Relaxed structures from a DFT study of the etch step (*O)3Si(CH3) + HCl(g) → (*O)2SiCl(CH3) + *OH (HCl breaking the Si-O back bond) on amorphous SiO2 with 4.1 Si-CH3 per nm²

They can include metastable forms, forms that only their symmetry keeps from distorting, and reference structures, such as a clean host or a free molecule. Many lattices were held, and may come from another functional. Learned potentials proposed many of the starting structures, and made any amorphous part.

A slab (6 C, 1 Cl, 25 H, 54 O and 29 Si atoms), relaxed in r2SCAN+rVV10 with the first 34 atoms held:
115
Lattice="12.0481 0 0 -0.1842 12.0409 0 0 0 25" pbc="T T F"
H 6.495 8.504 6
H 1.397 2.37 6.221
H 5.891 4.253 6.189
H 11.44 11.547 6.235
O 0.269 11.591 6.618
O 0.771 2.226 6.933
O 8.161 3.645 7.092
H 10.633 4.226 7.212
Si 6.606 3.958 7.436
Si 6.571 8.685 7.449
Si 0.771 0.764 7.654
O 7.192 10.182 7.744
H 2.94 4.14 7.884
Si 9.444 3.98 8.027
O 5.941 2.668 8.148
O 7.549 7.546 8.092
O 5.076 8.57 8.086
O 2.237 0.405 8.21
O 6.488 5.182 8.481
O 9.145 0.083 8.704
O 11.695 0.874 8.784
O 9.067 5.368 8.81
O 3.884 10.753 8.875
O 9.703 2.679 8.951
Si 7.654 6.183 8.968
Si 7.948 10.878 9.001
Si 3.326 0.06 9.347
Si 10.2 1.178 9.301
Si 4.285 9.267 9.312
O 8.806 9.659 9.647
O 2.968 8.441 9.835
O 6.863 11.426 10.101
O 5.329 9.28 10.562
O 2.308 11.819 10.685
Si 2.941 4.284 9.347
O 2.982 5.879 9.501
Si 5.339 2.521 9.648
O 4.481 1.148 9.661
O 4.299 3.698 10.004
O 1.688 3.62 10.167
O 7.341 6.46 10.53
Si 2.862 7.03 10.6
O 6.554 2.666 10.709
O 10.257 1.062 10.905
Si 9.244 9.503 11.205
O 1.444 6.805 11.352
O 10.777 9.918 11.42
O 4.155 7.049 11.594
Si 1.228 3.295 11.699
Si 7.131 11.517 11.709
O 11.664 3.141 11.75
O 9.009 8.014 11.752
O 8.987 3.147 11.922
Si 4.998 8.414 11.928
Si 10.346 2.228 12.033
Si 7.489 2.508 12.024
Si 7.702 7.083 11.978
Si 2.007 0.295 12.117
O 8.323 10.502 12.076
O 7.789 0.937 12.158
O 1.967 1.924 12.199
O 0.316 11.824 12.276
O 6.433 7.97 12.526
O 1.663 4.548 12.668
Si 11.612 10.457 12.686
O 5.909 11.197 12.722
Si 1.202 6.113 12.803
O 4.027 9.268 12.9
O 0.631 9.287 13.02
O 8.056 5.972 13.074
O 6.707 3.04 13.342
O 2.753 11.649 13.255
O 11.74 6.176 13.391
O 10.469 1.538 13.475
H 3.793 2.297 13.461
O 2.027 7.097 13.829
O 10.694 10.924 13.944
Si 3.424 10.338 13.961
Si 1.284 8.496 14.284
C 4.131 2.619 14.446
H 10.173 4.097 14.364
Si 6.041 11.334 14.373
H 3.879 3.678 14.549
Si 10.797 0.406 14.593
Si 5.933 2.375 14.626
H 8.624 3.336 14.659
Si 8.51 5.842 14.653
H 7.039 9.2 14.75
H 8.317 10.399 14.662
O 6.42 0.842 14.765
H 1.183 0.884 14.806
C 9.248 4.173 14.945
Si 11.342 6.642 14.94
O 2.36 9.531 14.898
O 4.585 10.867 14.934
O 9.75 6.901 14.954
C 7.318 10.213 15.051
H 3.58 2.056 15.203
O 0.069 8.066 15.261
H 6.148 5.997 15.386
C 0.318 0.823 15.47
O 9.529 0.477 15.611
C 7.11 6.379 15.733
H 7.062 7.47 15.747
H 11.844 4.39 15.876
H 0.213 1.79 15.971
H 9.498 4.048 16.002
H 7.323 10.249 16.145
H 0.545 0.074 16.236
C -0.058 5.428 16.173
H 9.161 11.765 16.174
H 1.015 5.599 16.299
Cl 6.479 3.225 16.409
H 7.252 6.041 16.762
H 11.52 5.572 17.15

A slab (6 C, 1 Cl, 25 H, 54 O and 29 Si atoms), relaxed in r2SCAN+rVV10 with the first 34 atoms held:
115
Lattice="12.0481 0 0 -0.1842 12.0409 0 0 0 25" pbc="T T F"
H 6.495 8.504 6
H 1.397 2.37 6.221
H 5.891 4.253 6.189
H 11.44 11.547 6.236
O 0.269 11.59 6.618
O 0.771 2.226 6.933
O 8.161 3.645 7.092
H 10.634 4.226 7.212
Si 6.606 3.958 7.436
Si 6.571 8.685 7.449
Si 0.771 0.764 7.654
O 7.192 10.182 7.744
H 2.94 4.14 7.884
Si 9.444 3.98 8.027
O 5.941 2.668 8.148
O 7.549 7.546 8.092
O 5.076 8.57 8.086
O 2.237 0.405 8.21
O 6.488 5.182 8.481
O 9.145 0.083 8.704
O 11.695 0.874 8.784
O 9.067 5.368 8.81
O 3.884 10.753 8.875
O 9.703 2.679 8.951
Si 7.654 6.183 8.968
Si 7.948 10.878 9
Si 3.326 0.06 9.346
Si 10.2 1.178 9.301
Si 4.285 9.267 9.312
O 8.806 9.659 9.647
O 2.968 8.441 9.835
O 6.863 11.426 10.101
O 5.329 9.28 10.562
O 2.308 11.819 10.685
Si 2.94 4.287 9.35
O 2.987 5.881 9.509
Si 5.338 2.52 9.648
O 4.482 1.147 9.661
O 4.299 3.698 10.004
O 1.689 3.627 10.176
O 7.342 6.457 10.53
Si 2.861 7.034 10.606
O 6.551 2.664 10.713
O 10.264 1.064 10.904
Si 9.253 9.499 11.202
O 1.443 6.809 11.359
O 10.783 9.921 11.417
O 4.15 7.059 11.605
Si 1.235 3.302 11.71
O 9.02 8.008 11.744
Si 7.141 11.51 11.705
O 11.671 3.14 11.766
O 8.992 3.145 11.918
Si 5.004 8.418 11.933
Si 10.353 2.224 12.038
Si 7.499 2.497 12.016
Si 7.711 7.083 11.974
Si 2.002 0.3 12.115
O 7.813 0.928 12.143
O 8.321 10.488 12.076
O 1.979 1.93 12.204
O 0.309 11.839 12.279
O 6.442 7.97 12.52
O 1.669 4.556 12.679
Si 11.6 10.475 12.693
O 5.922 11.209 12.728
Si 1.207 6.123 12.815
O 4.06 9.281 12.924
O 0.628 9.315 13.039
O 8.064 5.974 13.071
O 2.747 11.647 13.247
O 6.719 2.988 13.355
O 11.748 6.183 13.411
O 10.457 1.529 13.477
H 3.861 2.008 13.534
O 2.031 7.119 13.83
O 10.656 10.935 13.928
Si 3.434 10.357 13.967
H 10.203 4.117 14.341
Si 1.289 8.517 14.294
Si 6.08 11.281 14.379
C 4.192 2.402 14.494
H 3.887 3.451 14.541
Si 10.722 0.396 14.625
H 8.646 3.361 14.589
Si 8.524 5.851 14.649
Si 6.007 2.286 14.651
H 7.01 9.111 14.687
H 8.325 10.282 14.712
O 6.62 0.777 14.8
H 1.093 0.824 14.928
C 9.273 4.181 14.914
O 2.378 9.544 14.905
O 4.59 10.931 14.931
Si 11.347 6.662 14.956
O 9.753 6.918 14.955
C 7.302 10.102 15.042
H 3.685 1.853 15.291
O 0.079 8.082 15.272
H 8.591 0.626 15.377
H 6.164 5.931 15.399
C 0.209 0.77 15.57
O 9.487 0.42 15.671
C 7.114 6.354 15.732
H 7.026 7.442 15.735
H 11.8 4.416 15.942
H 9.508 4.019 15.969
H 0.11 1.728 16.088
H 7.286 10.104 16.136
C -0.067 5.458 16.203
H 0.391 0 16.324
H 1.014 5.6 16.304
Cl 6.537 3.179 16.413
H 7.281 6.035 16.764
H 11.537 5.647 17.185
